Relaxed surfaces of AlSi4Fe5 (Cmmm)

Miller indices refer to the conventional cell with roughly a = 3.9 Å, b = 19.4 Å, c = 2.7 Å. A slab's termination, or an adsorbate's site, needn't be the most stable one. Unless it was free, the lattice is the bulk crystal's, which may come from another functional.

A (010) slab (1 Al, 5 Fe and 4 Si atoms), relaxed in RPBE:
10
Lattice="2.7897 0 0 0 3.9548 0 0 0 22.0724" pbc="T T F"
Si 0 0 7.019
Fe 1.395 1.977 7.128
Fe 1.395 0 8.992
Si 0 1.977 9.076
Al 0 0 11.036
Fe 1.395 1.977 11.036
Si 0 1.977 12.996
Fe 1.395 0 13.081
Fe 1.395 1.977 14.945
Si 0 0 15.053

A (010) slab with H added as an adsorbate (4 Al, 20 Fe, 1 H and 16 Si atoms), relaxed in RPBE with the first 24 atoms held:
41
Lattice="5.5794 3.9548 0 -5.5794 3.9548 0 0 0 22.0724" pbc="T T F"
Si 0 0 5.769
Si -2.79 3.955 5.769
Si 0 3.955 5.769
Si 2.79 3.955 5.769
Fe -1.395 1.977 5.878
Fe 1.395 1.977 5.878
Fe -1.395 5.932 5.878
Fe 1.395 5.932 5.878
Fe -4.185 3.955 7.742
Fe -1.395 3.955 7.742
Fe 1.395 3.955 7.742
Fe 4.185 3.955 7.742
Si -2.79 1.977 7.826
Si 0 1.977 7.826
Si 2.79 1.977 7.826
Si 0 5.932 7.826
Al 0 0 9.786
Fe -1.395 1.977 9.786
Fe 1.395 1.977 9.786
Al -2.79 3.955 9.786
Al 0 3.955 9.786
Al 2.79 3.955 9.786
Fe -1.395 5.932 9.786
Fe 1.395 5.932 9.786
Si 0.003 1.977 11.744
Si 2.79 1.982 11.744
Si -0.003 5.932 11.744
Si 2.79 5.923 11.737
Fe -4.186 3.96 11.839
Fe -1.393 3.96 11.839
Fe 1.388 3.951 11.833
Fe 4.192 3.951 11.833
Fe -1.364 1.97 13.69
Fe 1.437 1.983 13.724
Si -2.79 3.865 13.738
Fe -1.437 5.938 13.724
Fe 1.364 5.925 13.69
Si -0.003 3.948 13.825
Si 2.79 3.995 13.763
Si 0.003 7.903 13.825
H -2.79 5.4 14.74

A (010) slab with H added as an adsorbate (4 Al, 20 Fe, 1 H and 16 Si atoms), relaxed in RPBE with the first 24 atoms held:
41
Lattice="5.5794 3.9548 0 -5.5794 3.9548 0 0 0 22.0724" pbc="T T F"
Si 0 0 5.769
Si -2.79 3.955 5.769
Si 0 3.955 5.769
Si 2.79 3.955 5.769
Fe -1.395 1.977 5.878
Fe 1.395 1.977 5.878
Fe -1.395 5.932 5.878
Fe 1.395 5.932 5.878
Fe -4.185 3.955 7.742
Fe -1.395 3.955 7.742
Fe 1.395 3.955 7.742
Fe 4.185 3.955 7.742
Si -2.79 1.977 7.826
Si 0 1.977 7.826
Si 2.79 1.977 7.826
Si 0 5.932 7.826
Al 0 0 9.786
Fe -1.395 1.977 9.786
Fe 1.395 1.977 9.786
Al -2.79 3.955 9.786
Al 0 3.955 9.786
Al 2.79 3.955 9.786
Fe -1.395 5.932 9.786
Fe 1.395 5.932 9.786
Si -2.77 1.977 11.747
Si 0.001 1.978 11.747
Si 2.789 1.978 11.747
Si -0.02 5.932 11.747
Fe -4.185 3.938 11.833
Fe -1.395 3.955 11.833
Fe 1.395 3.974 11.834
Fe 4.184 3.955 11.833
Fe -1.375 1.978 13.698
Fe 1.395 1.979 13.676
Fe -1.415 5.932 13.698
Fe 1.395 5.934 13.733
Si -5.564 3.949 13.801
Si -2.805 3.949 13.801
Si 0.014 3.963 13.802
Si 2.775 3.963 13.802
H 1.395 5.955 15.257

A (010) slab with CH3 added as an adsorbate (4 Al, 1 C, 20 Fe, 3 H and 16 Si atoms), relaxed in RPBE with the first 24 atoms held:
44
Lattice="5.5794 3.9548 0 -5.5794 3.9548 0 0 0 22.0724" pbc="T T F"
Si 0 0 5.769
Si -2.79 3.955 5.769
Si 0 3.955 5.769
Si 2.79 3.955 5.769
Fe -1.395 1.977 5.878
Fe 1.395 1.977 5.878
Fe -1.395 5.932 5.878
Fe 1.395 5.932 5.878
Fe -4.185 3.955 7.742
Fe -1.395 3.955 7.742
Fe 1.395 3.955 7.742
Fe 4.185 3.955 7.742
Si -2.79 1.977 7.826
Si 0 1.977 7.826
Si 2.79 1.977 7.826
Si 0 5.932 7.826
Al 0 0 9.786
Fe -1.395 1.977 9.786
Fe 1.395 1.977 9.786
Al -2.79 3.955 9.786
Al 0 3.955 9.786
Al 2.79 3.955 9.786
Fe -1.395 5.932 9.786
Fe 1.395 5.932 9.786
Si -2.79 1.977 11.748
Si 2.79 1.977 11.748
Si 0 5.92 11.73
Si 0 1.979 11.754
Fe -1.406 3.938 11.825
Fe 1.406 3.938 11.825
Fe -4.193 3.969 11.848
Fe 4.193 3.969 11.848
Si 0 4.022 13.726
Fe -1.414 5.936 13.676
Fe 1.414 5.936 13.676
Fe -1.358 2.016 13.752
Fe 1.358 2.016 13.752
Si -2.791 3.958 13.784
Si 2.791 3.958 13.784
Si 0 7.843 13.78
C 0 1.226 15.401
H -0.901 1.842 15.678
H 0.901 1.841 15.678
H 0 0.368 16.092

A (010) slab with CH3 added as an adsorbate (4 Al, 1 C, 20 Fe, 3 H and 16 Si atoms), relaxed in RPBE with the first 24 atoms held:
44
Lattice="5.5794 3.9548 0 -5.5794 3.9548 0 0 0 22.0724" pbc="T T F"
Si 0 0 5.769
Si -2.79 3.955 5.769
Si 0 3.955 5.769
Si 2.79 3.955 5.769
Fe -1.395 1.977 5.878
Fe 1.395 1.977 5.878
Fe -1.395 5.932 5.878
Fe 1.395 5.932 5.878
Fe -4.185 3.955 7.742
Fe -1.395 3.955 7.742
Fe 1.395 3.955 7.742
Fe 4.185 3.955 7.742
Si -2.79 1.977 7.826
Si 0 1.977 7.826
Si 2.79 1.977 7.826
Si 0 5.932 7.826
Al 0 0 9.786
Fe -1.395 1.977 9.786
Fe 1.395 1.977 9.786
Al -2.79 3.955 9.786
Al 0 3.955 9.786
Al 2.79 3.955 9.786
Fe -1.395 5.932 9.786
Fe 1.395 5.932 9.786
Si 0.001 5.932 11.742
Si 2.787 5.932 11.742
Si -0.007 1.977 11.765
Fe 1.395 3.922 11.835
Fe -4.185 3.988 11.835
Fe -1.394 3.955 11.824
Fe 4.185 3.954 11.824
Si -2.783 5.932 11.761
Fe -1.416 1.977 13.688
Fe -1.386 5.932 13.692
Fe 1.391 5.932 13.666
Fe 1.38 1.977 13.849
Si -2.79 3.953 13.776
Si 0 3.961 13.778
Si 2.789 3.957 13.776
Si 0 7.903 13.778
C 1.295 1.977 15.963
H 0.256 1.977 16.314
H 1.801 2.869 16.352
H -3.778 5.041 16.352

A (010) slab with CH3 added as an adsorbate (4 Al, 1 C, 20 Fe, 3 H and 16 Si atoms), relaxed in RPBE with the first 24 atoms held:
44
Lattice="5.5794 3.9548 0 -5.5794 3.9548 0 0 0 22.0724" pbc="T T F"
Si 0 0 5.769
Si -2.79 3.955 5.769
Si 0 3.955 5.769
Si 2.79 3.955 5.769
Fe -1.395 1.977 5.878
Fe 1.395 1.977 5.878
Fe -1.395 5.932 5.878
Fe 1.395 5.932 5.878
Fe -4.185 3.955 7.742
Fe -1.395 3.955 7.742
Fe 1.395 3.955 7.742
Fe 4.185 3.955 7.742
Si -2.79 1.977 7.826
Si 0 1.977 7.826
Si 2.79 1.977 7.826
Si 0 5.932 7.826
Al 0 0 9.786
Fe -1.395 1.977 9.786
Fe 1.395 1.977 9.786
Al -2.79 3.955 9.786
Al 0 3.955 9.786
Al 2.79 3.955 9.786
Fe -1.395 5.932 9.786
Fe 1.395 5.932 9.786
Si 0.002 5.932 11.733
Si 2.783 5.932 11.735
Si 0 1.977 11.758
Si 2.791 1.977 11.774
Fe 1.381 3.935 11.832
Fe 4.196 3.933 11.833
Fe -4.198 3.974 11.832
Fe -1.383 3.977 11.833
Fe -1.382 1.977 13.674
Si -2.799 3.872 13.704
Si 2.78 4.038 13.704
Fe 1.321 5.932 13.681
Fe 1.461 1.977 13.793
Si -0.01 3.951 13.823
Si 5.569 3.958 13.823
Fe -1.511 5.932 13.838
C -2.641 5.932 15.637
H 1.801 1.977 15.711
H 3.237 2.875 16.192
H -2.343 5.034 16.192
